Relaxed crystal structures

PbI2 (Pnma), relaxed in r2SCAN+rVV10:
{"group": "Pnma", "cell": {"a": 15.807, "b": 4.589, "c": 7.16}, "sites": [["Pb", "4c", 0.1253, 0.25, 0.9996], ["I", "4c", 0.8015, 0.25, 0.2694], ["I", "4c", 0.9592, 0.25, 0.741]]}

SnI2 (Pnma), relaxed in r2SCAN+rVV10:
{"group": "Pnma", "cell": {"a": 15.587, "b": 4.478, "c": 7.138}, "sites": [["Sn", "4c", 0.1241, 0.25, 0.9916], ["I", "4c", 0.8002, 0.25, 0.2687], ["I", "4c", 0.96, 0.25, 0.7437]]}

PbI2 (Pnma), relaxed in r2SCAN+rVV10:
{"group": "Pnma", "cell": {"a": 9.04, "b": 4.472, "c": 11.468}, "sites": [["Pb", "4c", 0.14, 0.25, 0.1617], ["I", "4c", 0.0174, 0.25, 0.682], ["I", "4c", 0.3252, 0.25, 0.4506]]}

CdI2 (Pnma), relaxed in r2SCAN+rVV10:
{"group": "Pnma", "cell": {"a": 14.715, "b": 4.268, "c": 6.866}, "sites": [["Cd", "4c", 0.1251, 0.25, 1.0027], ["I", "4c", 0.7963, 0.25, 0.244], ["I", "4c", 0.956, 0.25, 0.7515]]}
